Relaxed structures: Ti(0001) on MgF2(101) (rutile structure)

The metal film is strained to fit the substrate, and the learned potential PET-MAD placed it. DFT then relaxed the substrate's upper half and the film's two nearest planes, with the rest of the film rigid.

The interface (64 F, 32 Mg and 52 Ti atoms), relaxed in r2SCAN+rVV10:
148
Lattice="-5.5163 9.2085 0 -5.5163 -9.2085 0 0 0 29.0647" pbc="T T F"
F -4.519 -5.987 5.502
F -7.276 -5.523 5.5
F -10.035 -1.383 5.502
F -4.519 -1.383 5.502
F -7.276 -0.919 5.5
F -1.76 -0.919 5.5
F -4.519 3.222 5.502
F -7.276 3.686 5.5
Mg -6.055 -6.774 6.284
Mg -3.295 -4.739 6.286
Mg -6.055 -2.17 6.284
Mg -8.812 -0.135 6.286
Mg -3.295 -0.135 6.286
Mg -6.055 2.434 6.284
Mg -3.295 4.47 6.286
Mg -6.055 7.039 6.284
F -4.936 -3.704 6.948
F -7.694 -3.202 6.948
F -2.177 -3.202 6.948
F -10.453 0.9 6.948
F -4.936 0.9 6.948
F -7.694 1.402 6.948
F -2.177 1.402 6.948
F -4.936 5.505 6.948
F -6.182 -6 8.078
F -3.423 -5.511 8.079
F -6.182 -1.396 8.078
F -8.939 -0.907 8.079
F -3.423 -0.907 8.079
F -6.182 3.208 8.078
F -3.423 3.697 8.079
F -6.182 7.813 8.078
Mg -5.024 -4.577 8.784
Mg -7.782 -2.331 8.786
Mg -2.265 -2.331 8.786
Mg -10.54 0.027 8.784
Mg -5.024 0.027 8.784
Mg -7.782 2.274 8.786
Mg -2.265 2.274 8.786
Mg -5.024 4.632 8.784
F -6.615 -3.696 9.56
F -3.857 -3.21 9.56
F -6.615 0.908 9.56
F -1.098 0.908 9.56
F -9.373 1.394 9.56
F -3.857 1.394 9.56
F -6.615 5.513 9.56
F -3.857 5.998 9.56
F -5.074 -5.486 10.558
F -7.832 -1.412 10.563
F -2.315 -1.404 10.572
F -5.083 -0.902 10.558
F -7.854 3.218 10.564
F -2.32 3.199 10.557
F -5.084 3.713 10.571
F -5.087 8.313 10.575
Mg -6.665 -4.595 11.321
Mg -9.434 -2.308 11.326
Mg -3.909 -2.309 11.315
Mg -6.679 0.01 11.324
Mg -9.457 2.305 11.331
Mg -3.91 2.309 11.333
Mg -6.689 4.632 11.317
Mg -1.164 0.01 11.356
F -5.551 -7.774 12.107
F -8.249 -3.699 12.102
F -8.287 0.899 12.07
F -5.505 5.997 12.148
F -2.726 -3.653 12.203
F -5.454 -3.227 12.151
F -2.742 0.938 12.2
F -5.473 1.378 12.15
F -6.774 -5.581 13.032
F -3.991 -1.315 13.014
F -6.738 3.698 13.023
F -4.013 -5.95 13.085
F -9.495 -1.394 13.07
F -6.752 -0.907 13.08
F -1.244 -0.924 13.135
F -3.978 3.233 13.097
Mg -5.612 -6.821 13.93
Mg -5.503 -2.17 13.871
Mg -8.364 -0.029 13.855
Mg -2.87 -0.046 13.943
Mg -5.593 2.417 13.871
Mg -8.282 4.491 13.929
Mg -2.753 4.56 13.869
Mg -5.543 6.947 13.918
F -10.032 0.865 14.422
F -7.18 1.433 14.442
F -6.899 -3.313 14.509
F -4.159 5.674 14.671
F -4.138 -3.625 14.913
F -1.761 1.363 14.921
F -6.902 5.73 14.87
F -4.503 1.107 14.964
Ti -7.467 1.813 16.438
Ti -6.325 -3.459 16.503
Ti -3.251 -2.448 16.531
Ti -10.093 0.763 16.457
Ti -5.055 -0.405 16.64
Ti -6.552 4.441 16.617
Ti -3.664 5.097 16.639
Ti -4.122 -5.458 16.733
Ti -2.035 0.184 16.73
Ti -4.479 2.458 16.736
Ti -6.968 -6.172 16.753
Ti -8.094 -1.146 16.914
Ti -5.721 7.454 17.033
Ti -4.906 -2.226 18.74
Ti -6.269 -7.896 18.8
Ti -2.644 -4.221 18.756
Ti -7.738 -2.943 18.849
Ti -6.758 0.112 18.828
Ti -3.83 0.734 18.821
Ti -8.961 2.034 18.813
Ti -5.642 -4.953 18.881
Ti -2.013 -1.49 18.906
Ti -6.126 2.819 18.862
Ti -3.044 3.494 18.884
Ti -5.193 5.541 18.853
Ti -9.799 -0.68 18.963
Ti -6.954 -6.078 21.175
Ti -3.983 -5.369 21.175
Ti -6.105 -3.244 21.175
Ti -3.135 -2.536 21.175
Ti -8.227 -1.119 21.175
Ti -5.256 -0.411 21.175
Ti -2.286 0.298 21.175
Ti -10.348 1.006 21.175
Ti -7.378 1.714 21.175
Ti -4.408 2.423 21.175
Ti -6.529 4.548 21.175
Ti -3.559 5.256 21.175
Ti -5.681 7.381 21.175
Ti -5.681 -4.897 23.488
Ti -2.71 -4.189 23.488
Ti -7.802 -2.772 23.488
Ti -4.832 -2.064 23.488
Ti -1.862 -1.355 23.488
Ti -9.924 -0.647 23.488
Ti -6.954 0.061 23.488
Ti -3.983 0.77 23.488
Ti -1.013 1.478 23.488
Ti -9.075 2.186 23.488
Ti -6.105 2.895 23.488
Ti -3.135 3.603 23.488
Ti -5.256 5.728 23.488

The substrate's slab alone (64 F and 32 Mg atoms), relaxed in r2SCAN+rVV10:
96
Lattice="-5.5163 9.2085 0 -5.5163 -9.2085 0 0 0 29.0647" pbc="T T F"
F -4.519 -5.987 5.502
F -7.276 -5.523 5.5
F -10.035 -1.383 5.502
F -4.519 -1.383 5.502
F -7.276 -0.919 5.5
F -1.76 -0.919 5.5
F -4.519 3.222 5.502
F -7.276 3.686 5.5
Mg -6.055 -6.774 6.284
Mg -3.295 -4.739 6.286
Mg -6.055 -2.17 6.284
Mg -8.812 -0.135 6.286
Mg -3.295 -0.135 6.286
Mg -6.055 2.434 6.284
Mg -3.295 4.47 6.286
Mg -6.055 7.039 6.284
F -4.936 -3.704 6.948
F -7.694 -3.202 6.948
F -2.177 -3.202 6.948
F -10.453 0.9 6.948
F -4.936 0.9 6.948
F -7.694 1.402 6.948
F -2.177 1.402 6.948
F -4.936 5.505 6.948
F -6.182 -6 8.078
F -3.423 -5.511 8.079
F -6.182 -1.396 8.078
F -8.939 -0.907 8.079
F -3.423 -0.907 8.079
F -6.182 3.208 8.078
F -3.423 3.697 8.079
F -6.182 7.813 8.078
Mg -5.024 -4.577 8.784
Mg -7.782 -2.331 8.786
Mg -2.265 -2.331 8.786
Mg -10.54 0.027 8.784
Mg -5.024 0.027 8.784
Mg -7.782 2.274 8.786
Mg -2.265 2.274 8.786
Mg -5.024 4.632 8.784
F -6.615 -3.696 9.56
F -3.857 -3.21 9.56
F -6.615 0.908 9.56
F -1.098 0.908 9.56
F -9.373 1.394 9.56
F -3.857 1.394 9.56
F -6.615 5.513 9.56
F -3.857 5.998 9.56
F -5.098 -5.512 10.561
F -7.857 -1.394 10.561
F -2.34 -1.394 10.561
F -5.098 -0.908 10.561
F -7.857 3.21 10.561
F -2.34 3.21 10.561
F -5.098 3.696 10.561
F -5.098 8.3 10.561
Mg -6.69 -4.632 11.334
Mg -9.449 -2.274 11.335
Mg -3.933 -2.274 11.335
Mg -6.69 -0.027 11.334
Mg -1.173 -0.027 11.334
Mg -9.449 2.33 11.335
Mg -3.933 2.33 11.335
Mg -6.69 4.577 11.334
F -5.534 -7.812 12.043
F -8.292 -3.698 12.041
F -2.776 -3.698 12.041
F -5.534 -3.207 12.043
F -8.292 0.906 12.041
F -2.776 0.906 12.041
F -5.534 1.397 12.043
F -5.534 6.001 12.043
F -4.018 -6.009 13.174
F -6.775 -5.498 13.174
F -9.534 -1.405 13.174
F -4.018 -1.405 13.174
F -6.775 -0.894 13.174
F -1.258 -0.894 13.174
F -4.018 3.2 13.174
F -6.775 3.71 13.174
Mg -5.658 -7.038 13.835
Mg -2.9 -4.47 13.835
Mg -5.658 -2.434 13.835
Mg -8.417 0.135 13.835
Mg -2.9 0.135 13.835
Mg -5.658 2.171 13.835
Mg -2.9 4.739 13.835
Mg -5.658 6.775 13.835
F -4.441 -3.69 14.618
F -7.2 -3.212 14.618
F -9.957 0.914 14.618
F -4.441 0.914 14.618
F -7.2 1.392 14.618
F -1.684 1.392 14.618
F -4.441 5.519 14.618
F -7.2 5.996 14.618

The strained film alone (52 Ti atoms), relaxed in r2SCAN+rVV10:
52
Lattice="-5.5163 9.2085 0 -5.5163 -9.2085 0 0 0 29.0647" pbc="T T F"
Ti -6.857 -6.514 17.07
Ti -3.886 -5.806 17.07
Ti -6.008 -3.681 17.07
Ti -3.038 -2.973 17.07
Ti -8.13 -1.556 17.07
Ti -5.159 -0.848 17.07
Ti -2.189 -0.139 17.07
Ti -10.251 0.569 17.07
Ti -7.281 1.277 17.07
Ti -4.311 1.986 17.07
Ti -6.432 4.111 17.07
Ti -3.462 4.819 17.07
Ti -5.584 6.944 17.07
Ti -5.533 -5.395 19.182
Ti -7.654 -3.269 19.182
Ti -4.684 -2.561 19.182
Ti -1.714 -1.853 19.182
Ti -9.776 -1.144 19.182
Ti -6.806 -0.436 19.182
Ti -3.836 0.272 19.182
Ti -0.865 0.981 19.182
Ti -8.927 1.689 19.182
Ti -5.957 2.397 19.182
Ti -2.987 3.106 19.182
Ti -8.079 4.522 19.182
Ti -5.108 5.231 19.182
Ti -6.9 -6.482 21.54
Ti -3.929 -5.774 21.54
Ti -6.051 -3.649 21.54
Ti -3.081 -2.94 21.54
Ti -8.173 -1.524 21.54
Ti -5.202 -0.815 21.54
Ti -2.232 -0.107 21.54
Ti -10.294 0.601 21.54
Ti -7.324 1.31 21.54
Ti -4.354 2.018 21.54
Ti -6.475 4.143 21.54
Ti -3.505 4.852 21.54
Ti -5.627 6.977 21.54
Ti -5.627 -5.302 23.853
Ti -7.748 -3.177 23.853
Ti -4.778 -2.468 23.853
Ti -1.808 -1.76 23.853
Ti -9.87 -1.051 23.853
Ti -6.9 -0.343 23.853
Ti -3.929 0.365 23.853
Ti -0.959 1.074 23.853
Ti -9.021 1.782 23.853
Ti -6.051 2.49 23.853
Ti -3.081 3.199 23.853
Ti -8.173 4.615 23.853
Ti -5.202 5.324 23.853
